Relaxed structures from a DFT study of these cases:
- dimethylbis(methylcyclopentadienyl)hafnium adsorbed on a full inhibitor layer of (dimethylamino)trimethylsilane (bound by SiMe3(NMe2) + H* → SiC3H9* + C2H7N; 2.5 per nm²) on amorphous HfO2 with 6.7 OH per nm²
- the reaction O-H* + Hf(MeCp)2Me2 → O-Hf(MeCp)2Me* + CH4 (Hf(MeCp)2Me2 = dimethylbis(methylcyclopentadienyl)hafnium) at a full inhibitor layer of (dimethylamino)trimethylsilane (bound by SiMe3(NMe2) + H* → SiC3H9* + C2H7N; 2.5 per nm²) on amorphous HfO2 with 6.7 OH per nm²
- the reaction O-[C3H9Si]* + Hf(MeCp)2Me2 → O-Hf(MeCp)2Me* + [C3H9Si]Me (Hf(MeCp)2Me2 = dimethylbis(methylcyclopentadienyl)hafnium) at a full inhibitor layer of (dimethylamino)trimethylsilane (bound by SiMe3(NMe2) + H* → SiC3H9* + C2H7N; 2.5 per nm²) on amorphous HfO2 with 6.7 OH per nm²
- the reaction O-H* + Hf(MeCp)2Me2 → O-Hf(MeCp)Me2* + MeCpH (Hf(MeCp)2Me2 = dimethylbis(methylcyclopentadienyl)hafnium) at a full inhibitor layer of (dimethylamino)trimethylsilane (bound by SiMe3(NMe2) + H* → SiC3H9* + C2H7N; 2.5 per nm²) on amorphous HfO2 with 6.7 OH per nm²
- dimethylbis(methylcyclopentadienyl)hafnium adsorbed on a full inhibitor layer of (dimethylamino)trimethylsilane (bound by SiMe3(NMe2) + H* → SiC3H9* + C2H7N; 2.5 per nm²), less one molecule per cell, on amorphous HfO2 with 6.7 OH per nm²
- the reaction O-H* + Hf(MeCp)2Me2 → O-Hf(MeCp)2Me* + CH4 (Hf(MeCp)2Me2 = dimethylbis(methylcyclopentadienyl)hafnium) at a full inhibitor layer of (dimethylamino)trimethylsilane (bound by SiMe3(NMe2) + H* → SiC3H9* + C2H7N; 2.5 per nm²), less one molecule per cell, on amorphous HfO2 with 6.7 OH per nm²
- the reaction O-H* + Hf(MeCp)2Me2 → O-Hf(MeCp)Me2* + MeCpH (Hf(MeCp)2Me2 = dimethylbis(methylcyclopentadienyl)hafnium) at a full inhibitor layer of (dimethylamino)trimethylsilane (bound by SiMe3(NMe2) + H* → SiC3H9* + C2H7N; 2.5 per nm²), less one molecule per cell, on amorphous HfO2 with 6.7 OH per nm²
- the reaction O-[C3H9Si]* + Hf(MeCp)2Me2 → O-Hf(MeCp)2Me* + [C3H9Si]Me (Hf(MeCp)2Me2 = dimethylbis(methylcyclopentadienyl)hafnium) at a full inhibitor layer of (dimethylamino)trimethylsilane (bound by SiMe3(NMe2) + H* → SiC3H9* + C2H7N; 2.5 per nm²), less one molecule per cell, on amorphous HfO2 with 6.7 OH per nm²

They can include metastable forms and reference structures, such as a clean host or a free molecule. Learned potentials proposed many of the starting structures, and made any amorphous part.

A slab (C6H30Hf28O63Si2), relaxed in r2SCAN+rVV10 with the first 49 atoms held:
129
Lattice="11.0452 0 0 -0.3012 10.8186 0 0 0 30" pbc="T T F"
H 3.936 6.808 6
O 4.147 7.473 6.655
H 0.503 1.544 7.021
H 2.618 3.776 7.005
O 1.034 0.885 7.479
O 1.971 3.436 7.627
H 6.892 8.544 7.691
O 1.544 9.102 7.87
O 9.528 8.735 8.066
Hf 3.057 7.979 8.209
H 4.377 10.627 8.22
O 2.018 6.307 8.3
O 4.565 9.685 8.312
O 6.901 8.257 8.61
Hf -0.088 9.996 8.559
O 10.165 4.413 8.75
Hf 2.333 1.742 8.914
O 4.261 1.958 8.916
Hf 1.026 4.792 8.981
H 6.879 6.044 8.958
O 9.872 0.572 9.287
O 6.962 5.309 9.578
O 7.571 2.533 9.751
Hf 8.725 8.243 9.782
O 1.72 0.124 9.932
Hf 5.617 9.168 10.042
O 1.548 3.061 10.13
Hf 8.717 4.309 10.109
O 3.958 7.954 10.117
Hf 5.618 2.347 10.356
O 9.403 6.454 10.389
O 10.53 9.066 10.431
O 5.564 0.263 10.567
Hf 8.797 1.012 10.78
O 7.66 9.826 10.836
O 0.983 5.385 10.872
O 5.046 4.194 10.951
O 6.887 7.56 10.973
O 9.74 2.813 11.216
Hf 6.206 5.764 11.69
O 1.466 8.172 11.661
Hf 0.733 10.249 11.7
Hf -0.152 6.857 11.828
Hf 0.517 3.438 11.92
O 7.726 4.499 11.956
O 4.279 2.079 12.061
O 6.846 1.814 12.203
Hf 3.387 7.977 12.179
O 5.192 9.052 12.168
O 9.965 0.175 12.262
O 0.994 1.49 12.348
O 4.18 6.121 12.348
O 2.787 10.185 12.55
Hf 5.163 0.299 12.628
O 10.291 5.044 12.6
Hf 7.387 8.704 12.742
Hf 4.042 3.959 12.818
O 9.408 8.103 12.789
O 2.077 3.98 13.154
O 6.753 6.896 13.472
O 6.702 10.47 13.481
Hf 7.493 3.149 13.592
O 5.81 4.306 13.605
O 0.446 9.913 13.732
O 0.38 6.886 13.924
Hf 10.788 1.072 13.994
O -0.059 3.164 14.215
O 2.999 8.111 14.242
O 8.863 1.743 14.271
O 4.466 0.069 14.526
Hf 10.229 5.164 14.585
Hf 10.147 8.612 14.749
O 8.289 4.706 14.82
O 7.948 8.78 14.833
Hf 2.25 10.081 14.753
O 3.886 2.815 14.921
H 5.794 4.889 14.933
O 6.549 1.9 15.049
Hf 7.902 0.152 15.142
O 1.562 1.238 15.078
Hf 1.871 3.342 15.12
O 3.217 5.233 15.108
Hf 7.424 6.714 15.375
Hf 1.905 6.821 15.381
O 9.623 10.535 15.4
O 9.462 6.854 15.629
O 0.759 5.051 15.815
O 5.878 5.335 15.859
O 0.988 8.637 15.87
Hf 4.867 1.412 15.967
O 3.094 10.759 16.689
O 6.209 10.803 16.693
Hf 4.192 4.82 16.87
O 6.61 7.723 16.911
H 6.077 9.887 16.996
H 10.39 3.039 17.236
O 2.511 3.487 17.185
O 2.954 6.571 17.198
H 0.15 1.461 17.35
H 2.769 0.038 17.412
O 5.101 2.916 17.477
H 5.993 7.248 17.484
H 7.67 4.213 17.773
C -0.059 2.392 17.886
H 5.971 3.005 17.878
H 3.05 7.08 18.005
H 8.318 5.788 18.203
Si 1.503 3.228 18.487
O 5.021 5.6 18.526
C 7.836 4.894 18.614
H 0.645 5.54 18.607
H 10.358 2.138 18.746
H 2.542 1.108 19.307
H 8.564 4.421 19.279
C 1.107 4.85 19.314
Si 6.276 5.372 19.556
C 2.387 2.117 19.697
H 2.011 5.319 19.712
H 6.836 7.766 19.783
H 3.369 2.522 19.948
H 0.419 4.699 20.15
H 5.743 3.038 20.28
C 6.627 6.952 20.481
H 1.814 2.023 20.623
C 5.841 4.012 20.766
H 7.5 6.84 21.129
H 5.782 7.249 21.107
H 4.89 4.227 21.26
H 6.602 3.916 21.545

A slab (C20H50Hf29O63Si2), relaxed in r2SCAN+rVV10 with the first 49 atoms held:
164
Lattice="11.0452 0 0 -0.3012 10.8186 0 0 0 32.5" pbc="T T F"
H 3.936 6.808 6
O 4.147 7.473 6.655
H 0.503 1.544 7.021
H 2.618 3.776 7.005
O 1.034 0.885 7.479
O 1.971 3.436 7.627
H 6.892 8.544 7.691
O 1.544 9.102 7.869
O 9.528 8.735 8.066
Hf 3.057 7.979 8.209
H 4.377 10.627 8.22
O 2.018 6.307 8.3
O 4.565 9.685 8.312
O 6.901 8.257 8.61
Hf -0.088 9.996 8.559
O 10.165 4.413 8.75
Hf 2.333 1.742 8.914
O 4.261 1.958 8.916
Hf 1.026 4.792 8.981
H 6.879 6.044 8.958
O 9.872 0.572 9.287
O 6.962 5.309 9.578
O 7.571 2.533 9.751
Hf 8.725 8.243 9.782
O 1.72 0.124 9.932
Hf 5.617 9.168 10.042
O 1.548 3.061 10.13
Hf 8.717 4.309 10.109
O 3.958 7.954 10.117
Hf 5.618 2.347 10.356
O 9.403 6.454 10.389
O 10.53 9.066 10.431
O 5.564 0.263 10.567
Hf 8.797 1.012 10.78
O 7.66 9.826 10.836
O 0.983 5.385 10.872
O 5.046 4.194 10.951
O 6.887 7.56 10.973
O 9.74 2.813 11.216
Hf 6.206 5.764 11.69
O 1.466 8.172 11.661
Hf 0.733 10.249 11.7
Hf -0.152 6.857 11.828
Hf 0.517 3.438 11.92
O 7.726 4.499 11.956
O 4.279 2.079 12.061
O 6.846 1.814 12.203
Hf 3.387 7.977 12.179
O 5.192 9.052 12.168
O 9.978 0.183 12.251
O 1.01 1.494 12.35
O 4.171 6.125 12.347
Hf 5.194 0.307 12.646
O 10.264 5.046 12.57
O 2.781 10.193 12.579
Hf 4.035 3.954 12.808
O 9.397 8.107 12.821
Hf 7.368 8.658 12.77
O 2.066 4.049 13.159
O 6.745 6.863 13.478
O 6.74 10.454 13.472
Hf 7.451 3.172 13.581
O 5.783 4.33 13.627
O 0.437 9.907 13.73
O 0.408 6.863 13.9
Hf 10.773 1.074 13.977
O -0.067 3.162 14.158
O 8.847 1.768 14.3
O 2.99 8.083 14.252
Hf 10.23 5.146 14.548
O 4.224 10.763 14.562
Hf 2.248 10.055 14.735
O 3.815 2.755 14.786
Hf 10.144 8.611 14.756
O 6.461 1.869 14.887
O 8.277 4.705 14.858
O 7.882 8.729 14.926
Hf 7.895 0.185 15.135
O 1.5 1.242 15.081
Hf 1.849 3.334 15.104
H 5.597 5.041 15.072
O 3.221 5.205 15.248
Hf 7.5 6.632 15.429
Hf 1.886 6.781 15.388
O 9.592 10.528 15.374
O 9.528 6.831 15.572
O 0.742 5.028 15.774
Hf 4.811 1.454 15.88
O 0.987 8.623 15.866
O 5.752 5.451 15.977
O 3.274 0.11 16.644
H 5.452 9.014 16.617
O 6.652 0.35 16.815
H 10.614 2.07 16.84
H 3.747 8.774 16.96
Hf 4.088 4.843 17.088
H 2.545 0.473 17.159
O 2.408 3.42 17.212
H 10.111 3.739 17.222
H 4.906 7.467 17.189
C 4.753 8.534 17.298
O 5 2.933 17.369
O 2.671 6.429 17.357
O 7.387 7.052 17.36
H 6.274 10.463 17.463
C 10.595 2.845 17.613
H 7.431 4.42 17.627
H 6.659 6.723 17.896
H 5.727 2.946 18.002
H 2.583 6.955 18.156
H 9.955 2.459 18.413
Si 1.232 3.147 18.37
C 7.672 4.163 18.647
H 1.363 0.677 18.742
H 4.083 0.406 18.842
H 7.082 2.021 18.799
O 4.931 5.369 18.861
H 0.734 5.472 19.022
Si 4.853 8.994 19.106
H 7.287 9.238 19.133
H 5.776 0.586 19.3
C 1.546 1.577 19.338
C 7.444 2.924 19.272
H 8.569 6.043 19.406
H 2.488 8.509 19.428
C 4.58 10.8 19.443
C 1.161 4.604 19.529
C 8.256 5.027 19.603
H 4.503 2.425 19.675
H 2.53 1.509 19.797
H 6.92 7.685 19.832
C 6.582 8.718 19.791
H 2.152 4.877 19.902
H 3.442 7.066 19.896
C 3.392 8.155 19.941
H 0.804 1.553 20.144
H 0.526 4.367 20.388
Hf 5.933 4.72 20.443
H 4.597 0.096 20.492
C 4.624 2.925 20.631
C 7.912 2.988 20.613
C 8.434 4.281 20.799
H 6.679 9.158 20.787
H 3.636 3.286 20.937
H 3.278 8.445 20.988
H 8.805 1.205 21.387
H 4.931 2.176 21.362
H 7.047 1.227 21.485
H 5.251 7.649 21.501
C 7.94 1.847 21.577
H 8.346 7.232 21.599
H 8.881 4.646 21.71
H 3.368 5.785 21.892
C 5.404 6.686 21.946
C 4.407 5.712 22.175
C 6.634 6.215 22.467
H 8.009 2.194 22.609
C 7.914 6.984 22.57
C 5.019 4.626 22.84
C 6.38 4.936 23.018
H 4.532 3.716 23.149
H 8.657 6.424 23.138
H 7.747 7.928 23.094
H 7.117 4.303 23.491

A slab (C16H38Hf29O63Si), relaxed in r2SCAN+rVV10 with the first 49 atoms held:
147
Lattice="11.0452 0 0 -0.3012 10.8186 0 0 0 32.5" pbc="T T F"
H 3.936 6.808 6
O 4.147 7.473 6.655
H 0.503 1.544 7.021
H 2.618 3.776 7.005
O 1.034 0.885 7.479
O 1.971 3.436 7.627
H 6.892 8.544 7.691
O 1.544 9.102 7.869
O 9.528 8.735 8.066
Hf 3.057 7.979 8.209
H 4.377 10.627 8.22
O 2.018 6.307 8.3
O 4.565 9.685 8.312
O 6.901 8.257 8.61
Hf -0.088 9.996 8.559
O 10.165 4.413 8.75
Hf 2.333 1.742 8.914
O 4.261 1.958 8.916
Hf 1.026 4.792 8.981
H 6.879 6.044 8.958
O 9.872 0.572 9.287
O 6.962 5.309 9.578
O 7.571 2.533 9.751
Hf 8.725 8.243 9.782
O 1.72 0.124 9.932
Hf 5.617 9.168 10.042
O 1.548 3.061 10.13
Hf 8.717 4.309 10.109
O 3.958 7.954 10.117
Hf 5.618 2.347 10.356
O 9.403 6.454 10.389
O 10.53 9.066 10.431
O 5.564 0.263 10.567
Hf 8.797 1.012 10.78
O 7.66 9.826 10.836
O 0.983 5.385 10.872
O 5.046 4.194 10.951
O 6.887 7.56 10.973
O 9.74 2.813 11.216
Hf 6.206 5.764 11.69
O 1.466 8.172 11.661
Hf 0.733 10.249 11.7
Hf -0.152 6.857 11.828
Hf 0.517 3.438 11.92
O 7.726 4.499 11.956
O 4.279 2.079 12.061
O 6.846 1.814 12.203
Hf 3.387 7.977 12.179
O 5.192 9.052 12.168
O 9.961 0.169 12.263
O 0.988 1.485 12.344
O 4.177 6.116 12.342
O 2.791 10.183 12.546
Hf 5.158 0.298 12.63
O 10.295 5.042 12.599
Hf 7.39 8.708 12.738
Hf 4.04 3.976 12.805
O 9.407 8.097 12.788
O 2.084 3.931 13.154
O 6.744 6.896 13.462
O 6.7 10.469 13.48
Hf 7.491 3.139 13.596
O 5.804 4.291 13.602
O 0.449 9.91 13.73
O 0.379 6.885 13.923
Hf 10.794 1.07 13.994
O -0.061 3.163 14.223
O 3.004 8.11 14.239
O 8.868 1.74 14.261
O 4.455 0.093 14.526
Hf 10.228 5.163 14.585
O 8.283 4.709 14.815
Hf 10.155 8.605 14.751
O 7.948 8.775 14.83
Hf 2.251 10.08 14.757
H 5.783 4.892 14.922
Hf 7.912 0.148 15.137
O 1.573 1.233 15.074
O 6.565 1.887 15.067
O 3.91 2.84 15.065
Hf 1.867 3.342 15.141
O 3.203 5.216 15.068
Hf 7.418 6.705 15.353
Hf 1.919 6.809 15.383
O 9.629 10.531 15.399
O 9.453 6.851 15.632
O 0.753 5.062 15.812
O 5.869 5.333 15.847
O 0.988 8.63 15.87
Hf 4.9 1.374 16.013
O 3.113 10.711 16.695
O 6.229 10.747 16.693
Hf 4.189 4.728 16.848
O 6.599 7.705 16.901
H 6.102 9.815 16.952
O 2.43 3.51 17.206
O 2.988 6.53 17.178
H 10.31 3.196 17.273
H -0.002 1.577 17.365
H 7.489 4.275 17.373
H 5.986 7.19 17.442
H 2.507 10.788 17.436
O 5.037 2.822 17.535
C 10.876 2.512 17.911
H 3.047 6.979 18.023
H 5.568 2.924 18.33
H 8.708 6.487 18.323
C 7.841 4.431 18.384
Si 1.437 3.249 18.513
O 5.012 5.42 18.518
H 10.233 2.284 18.766
H 0.703 5.597 18.768
H 7.833 8.77 18.793
C 8.458 5.601 18.888
H 5.121 8.418 19.086
H 2.367 1.041 19.216
H 7.293 2.523 19.402
C 1.178 4.857 19.416
C 7.71 3.521 19.451
C 2.265 2.033 19.663
H 2.139 5.254 19.758
C 7.921 8.768 19.881
H 3.26 2.375 19.954
Hf 6.239 5.582 20.015
C 5.451 7.991 20.024
H 8.885 8.334 20.152
H 7.927 9.808 20.22
H 0.54 4.713 20.291
C 8.753 5.373 20.26
C 6.782 8.03 20.508
H 1.677 1.913 20.577
C 8.286 4.093 20.619
H 5.275 3.028 20.879
H 9.257 6.063 20.92
H 3.596 7.074 20.853
C 4.647 7.298 20.956
C 5.228 4.034 21.312
H 4.169 4.292 21.425
C 6.785 7.354 21.758
C 8.462 3.416 21.937
H 9.423 2.893 21.972
C 5.474 6.904 22.032
H 7.678 2.679 22.114
H 5.642 3.955 22.322
H 7.647 7.217 22.394
H 8.449 4.13 22.763
H 5.161 6.346 22.899
